Relaxed crystal structures

AgBe2AlO4 (R-3m), relaxed in r2SCAN:
{"group": "R-3m", "cell": {"a": 2.79, "c": 31.503}, "sites": [["Ag", "3a", 0, 0, 0], ["Al", "3b", 0, 0, 0.5], ["Be", "6c", 0, 0, 0.25], ["O", "6c", 0, 0, 0.0679], ["O", "6c", 0, 0, 0.198]]}

AgBe2AlO4 (P-3m1), relaxed in r2SCAN:
{"group": "P-3m1", "cell": {"a": 2.779, "c": 10.354}, "sites": [["Ag", "1a", 0, 0, 0], ["Al", "1b", 0, 0, 0.5], ["Be", "2d", "2/3", "1/3", 0.2463], ["O", "2d", "1/3", "2/3", 0.1975], ["O", "2d", "2/3", "1/3", 0.4044]]}

KBe2AlO4 (P-3m1), relaxed in r2SCAN:
{"group": "P-3m1", "cell": {"a": 2.818, "c": 10.43}, "sites": [["K", "1a", 0, 0, 0], ["Al", "1b", 0, 0, 0.5], ["Be", "2d", "2/3", "1/3", 0.2501], ["O", "2d", "1/3", "2/3", 0.197], ["O", "2d", "2/3", "1/3", 0.406]]}

AgBe3AlO5 (P-3m1), relaxed in r2SCAN:
{"group": "P-3m1", "cell": {"a": 2.776, "c": 25.353}, "sites": [["Al", "1a", 0, 0, 0], ["Al", "1b", 0, 0, 0.5], ["Ag", "2d", "1/3", "2/3", 0.1222], ["Be", "2d", "2/3", "1/3", 0.2261], ["Be", "2d", "1/3", "2/3", 0.3116], ["Be", "2d", "2/3", "1/3", 0.3966], ["O", "2d", "1/3", "2/3", 0.0387], ["O", "2d", "1/3", "2/3", 0.2065], ["O", "2d", "2/3", "1/3", 0.2909], ["O", "2d", "1/3", "2/3", 0.3761], ["O", "2d", "2/3", "1/3", 0.4609]]}

NaAg2Be4Al3O10 (R-3m), relaxed in r2SCAN:
{"group": "R-3m", "cell": {"a": 2.809, "c": 78.82}, "sites": [["Na", "3a", 0, 0, 0], ["Al", "3b", 0, 0, 0.5], ["Al", "6c", 0, 0, 0.3671], ["Ag", "6c", 0, 0, 0.0729], ["Be", "6c", 0, 0, 0.2271], ["Be", "6c", 0, 0, 0.1335], ["O", "6c", 0, 0, 0.3125], ["O", "6c", 0, 0, 0.046], ["O", "6c", 0, 0, 0.1], ["O", "6c", 0, 0, 0.2063], ["O", "6c", 0, 0, 0.1542]]}

Ag2Be6GaAlO10 (P-3m1), relaxed in r2SCAN:
{"group": "P-3m1", "cell": {"a": 2.798, "c": 25.465}, "sites": [["Ga", "1a", 0, 0, 0], ["Al", "1b", 0, 0, 0.5], ["Ag", "2d", "1/3", "2/3", 0.1248], ["Be", "2d", "2/3", "1/3", 0.228], ["Be", "2d", "1/3", "2/3", 0.3129], ["Be", "2d", "2/3", "1/3", 0.3972], ["O", "2d", "1/3", "2/3", 0.042], ["O", "2d", "1/3", "2/3", 0.2087], ["O", "2d", "2/3", "1/3", 0.2924], ["O", "2d", "1/3", "2/3", 0.3771], ["O", "2d", "2/3", "1/3", 0.4613]]}

Ag2Be6ScAlO10 (P-3m1), relaxed in r2SCAN:
{"group": "P-3m1", "cell": {"a": 2.841, "c": 25.555}, "sites": [["Sc", "1a", 0, 0, 0], ["Al", "1b", 0, 0, 0.5], ["Ag", "2d", "1/3", "2/3", 0.128], ["Be", "2d", "2/3", "1/3", 0.2304], ["Be", "2d", "1/3", "2/3", 0.3145], ["Be", "2d", "2/3", "1/3", 0.398], ["O", "2d", "1/3", "2/3", 0.0462], ["O", "2d", "1/3", "2/3", 0.2115], ["O", "2d", "2/3", "1/3", 0.2945], ["O", "2d", "1/3", "2/3", 0.3783], ["O", "2d", "2/3", "1/3", 0.4618]]}

Ag3Be8Ga2AlO14 (P-3m1), relaxed in r2SCAN:
{"group": "P-3m1", "cell": {"a": 2.814, "c": 36.053}, "sites": [["Ag", "1a", 0, 0, 0], ["Al", "1b", 0, 0, 0.5], ["O", "2c", 0, 0, 0.0584], ["Ga", "2d", "2/3", "1/3", 0.0879], ["O", "2d", "1/3", "2/3", 0.1173], ["Ag", "2d", "1/3", "2/3", 0.1758], ["O", "2d", "1/3", "2/3", 0.2351], ["Be", "2d", "2/3", "1/3", 0.2486], ["O", "2d", "2/3", "1/3", 0.2941], ["Be", "2d", "1/3", "2/3", 0.3084], ["O", "2d", "1/3", "2/3", 0.3537], ["Be", "2d", "2/3", "1/3", 0.3681], ["O", "2d", "2/3", "1/3", 0.4134], ["Be", "2d", "1/3", "2/3", 0.4275], ["O", "2d", "1/3", "2/3", 0.4728]]}

Ag2Be6GaAlO10 (Pm), relaxed in r2SCAN:
{"group": "Pm", "cell": {"a": 4.848, "b": 2.796, "c": 12.724, "beta": 90.01}, "sites": [["Ag", "1a", 0, 0, 0], ["Ag", "1b", 0.5001, 0.5, 0.0015], ["O", "1a", 0.0001, 0, 0.1677], ["O", "1b", 0.5002, 0.5, 0.17], ["Be", "1a", 0.3321, 0, 0.2077], ["Be", "1b", 0.8347, 0.5, 0.2062], ["O", "1a", 0.3236, 0, 0.336], ["O", "1b", 0.8435, 0.5, 0.3345], ["Ga", "1a", 0.6666, 0, 0.416], ["Al", "1b", 0.1666, 0.5, 0.4161], ["O", "1a", 0.0093, 0, 0.496], ["O", "1b", 0.4898, 0.5, 0.4973], ["Be", "1a", 0.0012, 0, 0.6242], ["Be", "1b", 0.4984, 0.5, 0.6254], ["O", "1a", 0.3332, 0, 0.6656], ["O", "1b", 0.8329, 0.5, 0.6641], ["Be", "1a", 0.3333, 0, 0.7944], ["Be", "1b", 0.8331, 0.5, 0.7935], ["O", "1a", -0.0003, 0, 0.832], ["O", "1b", 0.5002, 0.5, 0.8328]]}
